Relaxed structures from a DFT study of a Si dangling bond (backed by three Si, a centre of the Pb family) near the interface of HfO2/SiO2 on Si(110)

They can include metastable forms and reference structures, such as a clean host or a free molecule. Learned potentials proposed many of the starting structures, and made any amorphous part.

A periodic cell (H3Hf34O130Si122, charge -1), relaxed in r2SCAN:
289
Lattice="10.8885 0 0 0 11.549 0 -0.6497 0.8591 35.8661" pbc="T T T"
Si 2.409 5.846 0.165
Si 2.551 9.857 0.246
Si 6.764 3.95 0.336
Si 8.027 5.986 0.269
Si 1.186 7.901 0.313
Si 6.719 7.963 0.254
Si 7.915 10.025 0.331
Si 6.503 0.364 0.506
Si 8.107 2.039 0.509
Si 2.595 2.126 0.462
Si 1.115 3.932 0.526
Si 1.235 0.219 0.551
Si 3.934 5.953 2.076
Si 5.314 7.898 2.179
Si 3.893 9.79 2.218
Si 5.362 4.058 2.265
Si 9.343 5.966 2.265
Si 10.732 7.903 2.278
Si 9.336 9.84 2.262
Si 5.19 0.196 2.384
Si 10.772 0.16 2.443
Si 9.441 2.088 2.409
Si 3.939 2.169 2.37
Si 10.705 4.043 2.437
Si 2.6 5.974 4.113
Si 6.646 0.174 4.229
Si 6.667 4.06 4.224
Si 8.018 5.983 4.207
Si 1.197 7.879 4.207
Si 6.625 7.881 4.16
Si 2.577 9.782 4.198
Si 8.003 9.797 4.207
Si 1.254 0.174 4.3
Si 2.554 2.146 4.269
Si 7.994 2.107 4.254
Si 1.215 4.076 4.303
Si 5.294 0.186 6.141
Si 5.295 4.05 6.138
Si 3.923 5.967 6.097
Si 9.369 5.975 6.141
Si 5.293 7.88 6.101
Si 3.945 9.802 6.129
Si 9.368 9.8 6.144
Si 10.733 0.182 6.162
Si 3.944 2.122 6.164
Si 9.375 2.118 6.178
Si 10.735 4.055 6.222
Si 10.751 7.883 6.152
Si 8 5.969 8.05
Si 6.623 7.878 8.038
Si 1.24 11.733 8.035
Si 2.592 2.119 8.095
Si 8.009 2.114 8.106
Si 1.222 4.035 8.148
Si 6.645 4.037 8.071
Si 2.588 5.953 8.073
Si 1.239 7.895 8.068
Si 2.601 9.813 8.075
Si 7.986 9.803 8.065
Si 6.636 11.74 8.065
Si 9.435 5.981 9.911
Si -0.174 11.724 9.878
Si 9.406 2.108 10.022
Si 5.316 4.013 10.019
Si 3.928 5.922 10.04
Si -0.13 7.912 9.976
Si 5.258 7.88 9.964
Si 3.924 9.827 10.045
Si 9.36 9.813 9.982
Si 5.299 11.742 10.001
Si 3.909 2.114 10.055
Si -0.146 4.05 10.086
Si 6.87 4.008 11.818
Si 8.098 5.986 11.796
Si 6.719 7.872 11.792
Si 1.15 11.73 11.759
Si 2.436 2.14 11.932
Si 1.259 7.875 11.88
Si 8.02 9.841 11.933
Si 6.606 11.76 11.934
Si 8.091 2.021 11.978
Si 2.545 5.933 11.992
Si 2.55 9.845 11.996
Si 1.063 4.035 12.141
Si 5.388 4.071 13.543
Si 3.948 2.226 13.668
Si 5.367 8.02 13.669
Si 4.149 9.993 13.739
Si -0.134 11.711 13.692
Si 4.082 5.991 13.793
Si 9.295 5.992 13.8
Si -0.076 7.79 13.78
Si 9.48 9.693 13.826
Si 5.36 0.403 13.866
Si 9.216 1.895 14.104
Si 10.454 3.983 14.144
O 1.23 11.852 14.673
H 8.298 6.208 14.889
O 6.331 8.328 14.976
O 3.333 2.754 15.166
O 5.658 3.989 15.225
O 0.827 7.806 15.196
O 3.501 5.466 15.289
O 8.736 9.36 15.276
O 3.765 9.636 15.34
O 8.249 1.494 15.414
O 0.26 4.225 15.664
Si 4.122 4.032 15.845
Si 7.259 9.235 15.924
O 6.814 10.783 16.16
Si 1.252 11.532 16.24
O 0.412 10.158 16.413
Si 7.577 0.602 16.606
Si 0.907 8.624 16.574
Si 3.428 9.888 16.872
O 2.696 11.34 16.931
O 0.507 1.155 17.011
Si -0.121 4.506 17.193
O 2.388 8.675 17.232
O 7.202 8.478 17.346
O 4.058 3.952 17.448
O 9.416 5.398 17.364
O 6.503 1.439 17.521
O 8.755 11.682 17.645
O -0.084 8.016 17.676
O 10.418 3.18 18.049
O 1.074 5.255 18.006
O 4.522 9.9 18.079
Si 0.473 1.933 18.395
O 7.05 5.876 18.649
Si 8.643 5.758 18.712
O 1.932 2.321 19.011
Si 6.501 1.811 19.099
O 8.971 7.332 19.184
Hf 6.848 7.94 19.161
Si 10.469 8.012 19.231
O 7.304 3.168 19.35
Hf 3.638 3.725 19.339
Hf 9.11 11.151 19.478
O -0.112 1.02 19.642
Si 1.252 5.563 19.608
Si 4.212 9.478 19.631
O 4.765 7.902 19.663
O 4.993 2.067 19.753
O 2.839 5.6 19.86
O 7.704 9.63 19.873
O 7.244 0.621 19.969
O 0.583 7.001 19.993
O 10.368 9.454 19.965
O 8.997 4.988 20.097
O 2.718 9.796 20.115
O 0.583 4.384 20.488
O 5.015 4.774 20.508
Hf 6.993 4.556 20.726
O 5.209 10.13 20.728
O 6.69 6.718 21.016
Hf 1.607 1.476 21.063
O 2.986 2.967 21.146
Hf 4.477 6.635 21.398
O 9.023 11.302 21.53
Hf 6.898 10.762 21.581
O 3.172 12.033 21.774
Hf 10.093 4.666 21.924
Hf 4.586 2.108 21.962
O 3.079 7.966 22.016
O 0.717 11.206 21.986
O 6.386 3.062 22.061
O 9.537 7.448 22.088
Hf 2.48 10.001 22.121
Hf 9.981 9.436 22.215
O 8.071 5.026 22.539
O 7.782 9.214 22.587
O 5.654 12.011 22.619
O 9.44 2.873 22.675
O 1.007 2.168 22.825
O 3.389 5.579 22.797
Hf 7.722 7.131 22.804
O 0.935 8.787 22.934
O 0.509 5.557 23.002
O 5.593 7.406 23.101
Hf 10.131 0.879 23.216
Hf 1.776 6.989 23.447
O 3.751 2.888 23.723
Hf 7.578 2.917 23.741
O 3.779 10.028 23.744
O 8.233 0.982 23.9
O 9.782 10.49 23.884
O 5.972 4.691 24.441
Hf 4.005 4.826 24.522
Hf 4.865 8.499 24.608
O 6.279 10.133 24.624
Hf 4.966 11.684 24.564
Hf 1.899 2.293 24.733
O 6.045 1.883 24.789
O 8.326 6.747 24.752
O 3.316 7.137 24.837
O 0.182 1.141 25.003
O 3.123 0.768 25.252
O 2.067 4.276 25.263
O 0.672 6.817 25.364
Hf 8.273 10.553 25.393
O 7.955 3.529 25.642
Hf 7.143 5.458 26.004
O 5.856 7.092 25.994
O 9.718 9.238 26.005
Hf 9.787 7.355 26.119
O 8.863 12.037 26.486
O 3.882 5.416 26.639
O 4.497 9.244 26.594
O 5.264 11.814 26.63
Hf 6.444 2.351 26.731
Hf 1.739 5.677 26.791
O 1.591 2.05 26.879
Hf -0.114 12.069 27.041
O 7.366 9.83 27.059
O 4.395 2.57 27.174
O 8.57 6.148 27.328
Hf 3.25 0.798 27.403
O 6.224 4.283 27.396
Hf 4.448 7.343 27.449
O 1.733 10.841 27.371
O 0.132 4.67 27.559
O 2.435 7.548 27.602
Hf 5.724 10.207 27.908
O -0.139 7.423 27.987
Hf 1.112 9.044 28.256
Hf 4.389 4.183 28.409
O 6.805 1.659 28.517
O -0.438 1.756 28.48
O 2.449 4.559 28.467
O -0.512 10.453 28.463
Hf 1.03 3.045 28.695
O 5.351 8.503 28.93
Hf 9.764 5.678 28.97
O 4.89 6.062 29.019
O 4.293 11.441 29.009
O 2.627 1.836 29.257
O 8.023 11.298 29.639
O 8.247 4.627 29.723
Si 9.488 10.634 29.816
Si 7.301 1.165 29.96
O 0.187 4.344 30.122
O 1.726 8.973 30.068
O 4.683 3.296 30.298
O 9.174 9.164 30.306
Hf 4.1 1.143 30.586
O 8.339 2.194 30.623
O 9.742 6.742 30.643
Hf 5.349 7.215 30.627
O 6.026 0.916 30.914
O -0.491 11.466 30.856
O 7.216 7.52 31.042
Si 8.168 3.745 31.068
Si 8.776 7.896 31.2
O 3.984 8.402 31.361
Si 2.389 8.48 31.481
O 0.419 2.303 31.607
Si 0.05 3.89 31.692
Si 5.184 4.042 31.704
O 4.816 5.589 31.699
O 6.783 3.901 31.876
O 1.8 7.024 31.876
Si -0.232 0.887 32.107
O 9.389 4.08 32.105
O 3.284 11.757 32.103
O 1.109 4.644 32.648
O 8.997 8.345 32.739
O 1.983 9.492 32.662
O 4.416 3.087 32.794
O 9.277 1.11 32.913
Si 2.272 11.013 33.127
O 0.852 11.773 33.086
Si 1.292 6.188 33.156
O -0.18 6.621 33.629
Si 9.587 7.679 34.069
Si 4.359 3.044 34.429
O 2.277 6.406 34.444
Si 8.97 1.149 34.494
O 2.749 10.939 34.684
O 8.146 2.489 34.905
O 2.816 3.052 34.911
O 5.123 4.396 34.924
O 8.428 6.881 34.863
H 5.166 8.794 34.928
O 8.196 11.323 34.889
O 5.049 1.675 34.972
O -0.618 8.829 34.98
O -0.493 1.262 35.207
H -0.478 4.618 35.251

A periodic cell (H3Hf34O130Si122, net moment 1 μB), relaxed in r2SCAN:
289
Lattice="10.8885 0 0 0 11.549 0 -0.6497 0.8591 35.8661" pbc="T T T"
Si 2.42 5.836 0.164
Si 2.562 9.849 0.247
Si 6.778 3.942 0.345
Si 8.04 5.978 0.276
Si 1.198 7.893 0.315
Si 6.733 7.954 0.259
Si 7.926 10.018 0.334
Si 6.517 0.357 0.517
Si 8.121 2.031 0.516
Si 2.605 2.118 0.468
Si 1.126 3.923 0.532
Si 1.248 0.21 0.557
Si 3.947 5.943 2.078
Si 5.328 7.887 2.184
Si 3.908 9.78 2.222
Si 5.375 4.048 2.274
Si 9.359 5.957 2.273
Si 10.747 7.894 2.284
Si 9.351 9.831 2.266
Si 5.203 0.185 2.398
Si 9.457 2.078 2.416
Si 3.953 2.159 2.377
Si 10.719 4.034 2.445
Si 10.787 0.149 2.451
Si 2.616 5.963 4.116
Si 6.663 0.163 4.242
Si 6.684 4.049 4.229
Si 8.034 5.972 4.213
Si 1.214 7.869 4.212
Si 6.642 7.87 4.164
Si 2.594 9.771 4.203
Si 8.019 9.785 4.212
Si 1.271 0.163 4.307
Si 2.57 2.135 4.275
Si 8.01 2.096 4.259
Si 1.232 4.065 4.308
Si 5.314 4.038 6.143
Si 3.942 5.955 6.099
Si 9.387 5.963 6.147
Si 5.312 7.866 6.105
Si 3.964 9.788 6.135
Si 9.386 9.787 6.147
Si 5.309 0.174 6.155
Si 10.75 0.17 6.167
Si 3.962 2.111 6.169
Si 9.392 2.106 6.181
Si 10.751 4.043 6.227
Si 10.769 7.87 6.157
Si 6.643 7.863 8.041
Si 1.258 11.719 8.038
Si 2.609 2.105 8.097
Si 8.028 2.105 8.111
Si 6.664 4.027 8.075
Si 2.608 5.939 8.074
Si 8.024 5.953 8.059
Si 1.259 7.878 8.07
Si 2.616 9.799 8.078
Si 8.008 9.786 8.072
Si 6.66 11.726 8.078
Si 1.242 4.023 8.15
Si 9.455 5.96 9.925
Si -0.152 11.707 9.883
Si 9.436 2.096 10.019
Si 5.335 4.006 10.024
Si 3.94 5.91 10.044
Si -0.107 7.888 9.978
Si 5.274 7.864 9.962
Si 9.389 9.79 9.983
Si 5.304 11.727 10.005
Si 3.93 2.108 10.055
Si -0.112 4.032 10.096
Si 3.936 9.805 10.052
Si 6.885 4.003 11.824
Si 8.119 5.977 11.811
Si 6.731 7.856 11.787
Si 1.155 11.716 11.776
Si 2.461 2.113 11.931
Si 1.255 7.842 11.898
Si 8.073 9.794 11.947
Si 6.712 11.738 11.885
Si 8.139 2.039 11.983
Si 2.566 5.915 12.003
Si 2.535 9.816 11.988
Si 1.089 4.018 12.162
Si 5.427 4.064 13.573
Si 5.22 11.874 13.637
Si 3.946 2.264 13.703
Si 5.402 7.963 13.682
Si -0.122 11.716 13.714
Si 4.095 5.961 13.809
Si 9.303 5.985 13.821
Si -0.062 7.778 13.814
Si 4.106 9.869 13.761
Si 9.507 9.692 13.865
Si 9.227 1.903 14.12
Si 10.471 3.982 14.165
O 1.246 11.876 14.683
H 8.3 6.184 14.907
O 6.373 8.317 14.963
O 3.36 2.746 15.201
O 0.867 7.787 15.208
O 5.684 3.973 15.251
O 3.523 5.452 15.306
O 8.737 9.398 15.304
O 8.197 1.513 15.383
O 3.838 9.657 15.389
O 0.275 4.229 15.673
Si 4.152 4.032 15.885
Si 7.239 9.287 15.913
O 6.755 10.855 15.989
Si 1.252 11.536 16.25
O 0.436 10.145 16.38
Si 7.552 0.609 16.591
Si 0.93 8.617 16.585
Si 3.441 9.908 16.914
O 2.7 11.354 16.933
O 0.479 1.135 17.024
Si -0.124 4.512 17.204
O 2.411 8.684 17.24
O 9.411 5.404 17.352
O 7.15 8.605 17.362
O 6.48 1.431 17.513
O 4.079 3.95 17.475
O 8.707 11.624 17.607
O -0.068 8.021 17.678
O 10.406 3.177 18.038
O 1.069 5.262 18.009
O 4.528 9.943 18.115
Si 0.457 1.932 18.405
O 7.037 5.918 18.604
Si 8.626 5.776 18.695
O 1.917 2.315 19.013
Si 6.48 1.816 19.1
O 8.961 7.353 19.154
Hf 6.833 7.957 19.168
Si 10.461 8.022 19.233
O 7.278 3.181 19.327
Hf 3.624 3.734 19.37
Hf 9.083 11.149 19.476
O -0.143 1.021 19.64
Si 1.239 5.57 19.615
O 4.758 7.919 19.666
Si 4.214 9.498 19.666
O 4.977 2.067 19.756
O 2.824 5.607 19.866
O 7.697 9.633 19.899
O 7.232 0.626 19.959
O 0.567 7.007 19.995
O 10.36 9.467 19.954
O 8.974 5.004 20.078
O 2.716 9.815 20.128
O 0.563 4.387 20.479
O 5.006 4.786 20.509
Hf 6.982 4.559 20.724
O 5.213 10.133 20.765
O 6.689 6.728 21.003
Hf 1.596 1.468 21.074
O 2.973 2.968 21.153
Hf 4.474 6.65 21.414
O 9.017 11.307 21.522
Hf 6.903 10.775 21.615
O 3.164 12.039 21.79
Hf 10.079 4.679 21.922
Hf 4.576 2.114 21.982
O 3.075 7.976 22.02
O 0.708 11.209 21.986
O 6.381 3.066 22.054
O 9.528 7.455 22.072
Hf 2.475 10.005 22.141
Hf 9.979 9.445 22.219
O 8.059 5.035 22.528
O 7.785 9.222 22.605
O 5.645 12.022 22.629
O 9.436 2.889 22.679
O 1.002 2.171 22.827
O 3.388 5.584 22.799
Hf 7.72 7.136 22.806
O 0.928 8.789 22.94
O 0.503 5.562 22.994
O 5.594 7.413 23.098
Hf 10.125 0.89 23.226
Hf 1.77 6.989 23.455
O 3.748 2.897 23.728
Hf 7.569 2.924 23.745
O 3.771 10.03 23.759
O 8.219 0.986 23.881
O 9.781 10.501 23.884
O 5.972 4.691 24.44
Hf 4.005 4.839 24.533
Hf 4.866 8.502 24.619
O 6.276 10.136 24.622
Hf 4.96 11.689 24.577
Hf 1.895 2.301 24.742
O 8.329 6.742 24.748
O 6.042 1.887 24.796
O 3.321 7.133 24.836
O 0.174 1.155 25.008
O 3.119 0.776 25.257
O 2.067 4.284 25.267
O 0.676 6.818 25.362
Hf 8.268 10.546 25.4
O 7.955 3.53 25.642
Hf 7.144 5.456 26.009
O 5.857 7.091 25.994
O 9.711 9.231 25.997
Hf 9.788 7.35 26.12
O 8.861 12.037 26.479
O 3.884 5.418 26.646
O 4.501 9.243 26.6
O 5.262 11.813 26.636
Hf 6.445 2.35 26.739
Hf 1.739 5.681 26.803
O 1.589 2.053 26.884
Hf -0.117 12.071 27.046
O 7.364 9.831 27.063
O 4.397 2.569 27.183
O 8.57 6.148 27.33
Hf 3.247 0.8 27.41
O 6.226 4.283 27.4
O 1.732 10.842 27.375
Hf 4.453 7.342 27.458
O 0.133 4.67 27.564
O 2.44 7.55 27.607
Hf 5.724 10.208 27.918
O -0.133 7.421 27.985
Hf 1.115 9.045 28.263
Hf 4.39 4.182 28.417
O 6.811 1.651 28.522
O -0.44 1.756 28.485
O 2.45 4.558 28.472
O -0.514 10.452 28.463
Hf 1.03 3.044 28.701
O 5.355 8.503 28.937
Hf 9.765 5.677 28.975
O 4.894 6.061 29.027
O 4.291 11.44 29.015
O 2.628 1.836 29.262
O 8.026 11.291 29.649
O 8.251 4.621 29.728
Si 9.493 10.633 29.822
Si 7.306 1.161 29.967
O 0.19 4.344 30.128
O 1.731 8.973 30.074
O 4.684 3.295 30.308
O 9.194 9.162 30.319
Hf 4.103 1.141 30.59
O 8.344 2.188 30.63
Hf 5.355 7.215 30.635
O 9.746 6.737 30.651
O 6.028 0.914 30.918
O -0.483 11.468 30.857
O 7.222 7.525 31.046
Si 8.173 3.74 31.073
Si 8.783 7.894 31.206
O 3.991 8.402 31.368
Si 2.395 8.48 31.485
O 0.427 2.301 31.612
Si 0.055 3.888 31.696
Si 5.191 4.041 31.71
O 4.823 5.588 31.71
O 6.789 3.897 31.883
O 1.808 7.021 31.881
Si -0.222 0.885 32.109
O 9.395 4.076 32.111
O 3.29 11.756 32.111
O 1.116 4.64 32.654
O 9.002 8.335 32.749
O 1.988 9.489 32.67
O 4.427 3.086 32.806
O 9.288 1.107 32.92
Si 2.278 11.01 33.13
O 0.859 11.772 33.094
Si 1.304 6.182 33.158
O -0.163 6.619 33.645
Si 9.597 7.672 34.075
Si 4.37 3.04 34.438
Si 8.981 1.142 34.498
O 2.291 6.396 34.45
O 2.757 10.935 34.69
O 8.157 2.482 34.915
O 2.827 3.048 34.922
O 5.133 4.39 34.941
O 8.444 6.869 34.876
H 5.174 8.784 34.938
O 8.206 11.316 34.896
O 5.055 1.672 34.992
O -0.614 8.823 34.994
O -0.488 1.254 35.223
H -0.474 4.605 35.263

A periodic cell (H3Hf34O130Si122, charge +1), relaxed in r2SCAN:
289
Lattice="10.8885 0 0 0 11.549 0 -0.6497 0.8591 35.8661" pbc="T T T"
Si 2.457 5.814 0.166
Si 2.598 9.832 0.249
Si 8.083 5.961 0.302
Si 1.236 7.872 0.318
Si 6.781 7.939 0.281
Si 6.822 3.927 0.374
Si 7.971 10.005 0.351
Si 6.563 0.346 0.545
Si 8.166 2.019 0.547
Si 2.649 2.099 0.498
Si 1.289 0.193 0.573
Si 1.17 3.903 0.556
Si 3.992 5.92 2.089
Si 5.374 7.864 2.202
Si 3.955 9.758 2.232
Si 5.42 4.026 2.302
Si 9.412 5.934 2.297
Si 10.799 7.872 2.302
Si 9.401 9.81 2.285
Si 5.254 0.161 2.435
Si 4.002 2.134 2.408
Si 9.508 2.055 2.444
Si 10.837 0.127 2.473
Si 10.771 4.01 2.475
Si 2.671 5.936 4.134
Si 8.089 5.945 4.238
Si 1.27 7.843 4.231
Si 6.696 7.841 4.18
Si 2.653 9.744 4.224
Si 8.072 9.758 4.232
Si 1.329 0.135 4.326
Si 6.715 0.134 4.288
Si 2.629 2.105 4.313
Si 8.06 2.068 4.285
Si 1.29 4.035 4.338
Si 6.738 4.023 4.255
Si 4.002 5.922 6.116
Si 5.378 7.829 6.126
Si 4.027 2.078 6.21
Si 9.446 2.072 6.203
Si 5.376 4.008 6.174
Si 9.448 5.929 6.171
Si -0.062 7.839 6.179
Si 4.03 9.753 6.161
Si 9.444 9.756 6.165
Si -0.082 11.688 6.184
Si 5.372 11.689 6.221
Si -0.079 4.006 6.257
Si 1.323 11.683 8.05
Si 2.678 2.064 8.141
Si 8.091 2.072 8.139
Si 6.728 3.995 8.11
Si 2.667 5.9 8.088
Si 8.106 5.91 8.097
Si 1.324 7.84 8.091
Si 6.716 7.822 8.059
Si 8.077 9.748 8.096
Si 2.677 9.763 8.1
Si 1.307 3.979 8.181
Si 6.729 11.688 8.162
Si -0.073 11.665 9.898
Si 9.511 2.049 10.03
Si 9.549 5.902 9.969
Si -0.026 7.842 10.007
Si 5.326 7.824 9.961
Si 9.474 9.743 9.992
Si 4.006 2.067 10.107
Si 5.392 3.976 10.058
Si 3.99 5.876 10.059
Si 3.99 9.764 10.084
Si 5.362 11.681 10.111
Si -0.007 3.96 10.153
Si 8.175 5.947 11.823
Si 6.778 7.817 11.777
Si 1.225 11.693 11.799
Si 6.945 3.972 11.851
Si 8.158 9.731 11.945
Si 2.639 2.006 12.048
Si 8.201 2.014 11.978
Si 2.622 5.873 12.023
Si 1.3 7.808 11.955
Si 2.587 9.785 12.023
Si 6.813 11.673 12.002
Si 1.224 3.933 12.229
Si 5.534 3.961 13.644
Si 5.43 7.847 13.66
Si -0.095 11.737 13.705
Si 4.149 5.837 13.808
Si 9.345 5.969 13.83
Si 4.133 9.741 13.826
Si 4.162 2.084 13.883
Si -0.042 7.776 13.863
Si 9.546 9.717 13.881
Si 5.509 11.607 13.965
Si 9.274 1.945 14.093
Si 10.548 3.986 14.164
O 1.259 0.375 14.683
H 8.34 6.112 14.922
O 6.437 8.291 14.9
O 0.918 7.765 15.233
O 8.161 1.623 15.327
O 3.509 2.647 15.311
O 5.775 3.977 15.329
O 3.555 5.369 15.304
O 8.672 9.595 15.296
O 3.891 9.584 15.467
O 6.569 11.061 15.566
O 0.3 4.239 15.685
Si 7.165 9.381 15.813
Si 4.232 4.003 15.946
Si 1.234 11.55 16.241
O 0.44 10.143 16.322
Si 7.463 0.728 16.491
Si 0.926 8.622 16.595
O 2.69 11.369 16.897
O 0.417 1.11 17.026
Si 3.415 9.919 16.959
Si -0.155 4.537 17.199
O 9.383 5.435 17.316
O 2.379 8.71 17.302
O 6.98 8.906 17.316
O 6.361 1.464 17.432
O 4.113 3.977 17.526
O 8.508 11.554 17.478
O -0.126 8.053 17.644
O 10.351 3.19 18
O 1.037 5.287 18.003
O 4.485 10.024 18.162
Si 0.388 1.94 18.394
O 6.966 6.037 18.44
Si 8.543 5.834 18.622
Si 6.371 1.853 19.047
O 1.841 2.323 19.007
O 8.874 7.418 19.072
Hf 6.74 8.016 19.097
O 7.163 3.228 19.243
Si 10.38 8.066 19.195
Hf 3.533 3.773 19.39
Hf 8.966 11.177 19.413
O -0.251 1.032 19.601
Si 1.17 5.62 19.608
O 4.687 7.961 19.641
O 4.884 2.085 19.727
Si 4.151 9.54 19.7
O 7.143 0.66 19.88
O 2.751 5.657 19.881
O 10.275 9.517 19.899
O 7.61 9.665 19.866
O 8.865 5.058 20.009
O 0.482 7.054 19.962
O 2.648 9.86 20.138
O 0.473 4.433 20.444
O 4.936 4.815 20.495
Hf 6.908 4.575 20.694
O 5.147 10.146 20.809
O 6.632 6.761 20.927
Hf 1.533 1.469 21.069
O 2.902 2.983 21.151
Hf 4.416 6.685 21.402
O 8.942 11.336 21.454
Hf 6.852 10.807 21.615
O 3.104 12.061 21.797
Hf 10.004 4.746 21.891
Hf 4.514 2.136 21.982
O 6.33 3.082 22.01
O 9.47 7.473 22.013
O 3.022 8.009 22.009
O 0.64 11.227 21.963
Hf 9.924 9.476 22.175
Hf 2.419 10.027 22.159
O 7.98 5.07 22.482
O 7.738 9.244 22.56
O 5.595 12.055 22.618
O 9.393 2.947 22.654
O 0.954 2.18 22.817
O 3.341 5.611 22.784
Hf 7.662 7.164 22.763
O 0.864 8.806 22.924
O 0.449 5.593 22.963
O 5.549 7.439 23.064
Hf 10.073 0.927 23.219
Hf 1.721 7.008 23.448
O 3.703 2.922 23.715
Hf 7.514 2.963 23.719
O 8.167 1.031 23.838
O 3.725 10.048 23.764
O 9.707 10.53 23.834
O 5.934 4.711 24.41
Hf 3.966 4.871 24.526
Hf 4.83 8.519 24.612
O 6.246 10.151 24.591
Hf 4.931 11.711 24.575
Hf 1.856 2.318 24.739
O 8.292 6.78 24.706
O 5.999 1.917 24.778
O 3.288 7.148 24.816
O 0.131 1.166 24.994
O 3.091 0.798 25.248
O 2.03 4.302 25.256
O 0.644 6.829 25.342
Hf 8.234 10.548 25.396
O 7.923 3.557 25.612
Hf 7.116 5.479 25.984
O 5.818 7.103 25.97
O 9.707 9.262 25.967
Hf 9.759 7.376 26.092
O 8.824 12.048 26.459
O 3.849 5.433 26.636
O 4.477 9.255 26.592
O 5.253 11.825 26.625
Hf 6.419 2.374 26.724
Hf 1.704 5.693 26.802
O 1.555 2.058 26.872
O 7.338 9.809 27.04
Hf -0.149 12.072 27.037
O 4.373 2.578 27.178
O 8.546 6.166 27.297
Hf 3.222 0.811 27.404
O 6.189 4.31 27.37
O 1.703 10.852 27.367
Hf 4.429 7.349 27.454
O 0.105 4.673 27.556
O 2.418 7.561 27.598
Hf 5.706 10.209 27.912
O -0.152 7.428 27.951
Hf 1.092 9.054 28.258
Hf 4.364 4.189 28.417
O 6.798 1.712 28.515
O -0.467 1.755 28.474
O 2.424 4.559 28.457
O 10.344 10.447 28.459
Hf 1.001 3.047 28.699
O 5.346 8.505 28.927
Hf 9.739 5.689 28.956
O 4.867 6.067 29.022
O 4.274 11.445 28.997
O 2.608 1.839 29.247
O 8.005 11.319 29.6
O 8.237 4.627 29.713
Si 9.46 10.643 29.816
Si 7.293 1.186 29.947
O 0.174 4.365 30.114
O 1.702 8.969 30.071
O 4.652 3.303 30.315
O 9.126 9.19 30.34
Hf 4.09 1.145 30.577
O 8.335 2.196 30.632
O 9.728 6.764 30.619
Hf 5.338 7.214 30.636
O 6.015 0.925 30.895
O -0.513 11.476 30.85
Si 8.165 3.751 31.064
O 7.202 7.517 31.072
Si 8.762 7.899 31.213
O 3.975 8.411 31.351
Si 2.38 8.481 31.479
O 0.414 2.31 31.573
Si 0.048 3.898 31.68
Si 5.179 4.046 31.715
O 4.801 5.592 31.712
O 6.779 3.914 31.869
O 1.808 7.02 31.885
Si -0.225 0.895 32.094
O 9.388 4.092 32.099
O 3.298 11.754 32.102
O 1.121 4.63 32.64
O 1.978 9.493 32.664
O 4.449 3.088 32.831
O 9.015 8.315 32.76
O 9.305 1.125 32.935
Si 2.28 11.013 33.119
O 0.869 11.788 33.069
Si 1.319 6.167 33.158
O -0.145 6.597 33.658
Si 9.62 7.656 34.083
O 2.312 6.369 34.449
Si 9.021 1.138 34.516
Si 4.41 3.033 34.462
O 2.762 10.935 34.68
O 8.204 2.475 34.948
O 8.474 6.853 34.896
O 8.25 11.309 34.916
O 5.095 1.665 35.025
O 2.87 3.041 34.956
O 5.178 4.38 34.97
O -0.584 8.803 35.006
H 5.22 8.763 34.962
O -0.442 1.237 35.236
H -0.436 4.578 35.294
